Relaxed structures from a DFT study of gaseous YOF; name: fluorooxoyttrium

They can include metastable forms and fragments. An ion may have rearranged or come apart. Learned potentials proposed many of the starting structures.

The neutral form of YOF (1 F, 1 O and 1 Y atoms, singlet), relaxed in ωB97X-D3(BJ):
3
pbc="F F F"
Y -0.454 0.32 -0.371
O -0.717 -1.461 -0.188
F 1.171 1.141 0.559

The cation of YOF (1 F, 1 O and 1 Y atoms, charge +1, doublet), relaxed in ωB97X-D3(BJ):
3
pbc="F F F"
Y -0.516 0.477 -0.237
O -0.662 -1.526 -0.202
F 1.178 1.049 0.439

The anion of YOF (1 F, 1 O and 1 Y atoms, charge -1, doublet), relaxed in ωB97X-D3(BJ):
3
pbc="F F F"
Y -0.504 0.303 -0.393
O -0.661 -1.522 -0.094
F 1.165 1.219 0.487
